Relaxed surfaces of Ti3N4 (C2/m)

Miller indices refer to the conventional cell with roughly a = 9.8 Å, b = 3.0 Å, c = 5.1 Å, beta = 100.0°. A slab's termination, or an adsorbate's site, needn't be the most stable one. Unless it was free, the lattice is the bulk crystal's, which may come from another functional.

A (201) slab (16 N and 12 Ti atoms), relaxed in r2SCAN:
28
Lattice="2.9728 0 0 -1.4864 8.013 0 0 0 26.2795" pbc="T T F"
N 1.486 6.06 7.39
Ti 0 7.181 7.909
N 0 0.749 8.079
Ti 1.486 1.971 8.606
N 0 3.477 8.81
Ti 1.486 4.974 8.944
N 0 6.243 9.564
N 1.486 1.76 10.483
Ti 0 3.049 11.011
N 1.486 4.498 11.184
Ti 0 5.938 11.514
N 1.486 7.299 11.967
Ti 1.486 0.815 12.203
N 0 2.032 12.687
N 0 5.583 13.593
Ti 1.486 6.799 14.077
N 1.486 0.315 14.313
Ti 0 1.676 14.766
N 1.486 3.116 15.095
Ti 0 4.565 15.269
N 1.486 5.854 15.796
N 0 1.371 16.716
Ti 1.486 2.64 17.335
N 0 4.137 17.469
Ti 1.486 5.644 17.673
N 0 6.865 18.2
Ti 0 0.433 18.371
N 1.486 1.554 18.89

A (101) slab (20 N and 15 Ti atoms), relaxed in r2SCAN:
35
Lattice="2.9728 0 0 0 12.2255 0 0 0 23.2359" pbc="T T F"
N 1.486 1.281 7.526
N 1.486 5.236 7.507
N 1.486 7.984 7.519
N 1.486 10.757 7.527
Ti 0 0.063 7.553
Ti 0 6.455 7.713
Ti 0 9.316 7.76
Ti 1.486 4.655 9.286
Ti 1.486 1.709 9.392
N 0 0.151 9.506
N 0 3.092 9.52
N 0 5.954 9.572
N 0 9.58 9.646
Ti 1.486 10.92 9.885
N 1.486 1.818 11.527
N 1.486 4.66 11.573
Ti 0 6.113 11.618
Ti 0 9.054 11.569
Ti 0 3.171 11.667
N 1.486 7.565 11.663
N 1.486 10.408 11.709
Ti 1.486 1.305 13.35
N 0 2.646 13.59
N 0 6.271 13.664
N 0 9.134 13.716
N 0 12.074 13.73
Ti 1.486 10.516 13.844
Ti 1.486 7.57 13.95
Ti 0 2.91 15.476
Ti 0 5.77 15.523
N 1.486 1.468 15.709
N 1.486 4.242 15.717
N 1.486 6.989 15.729
N 1.486 10.944 15.71
Ti 0 12.163 15.683
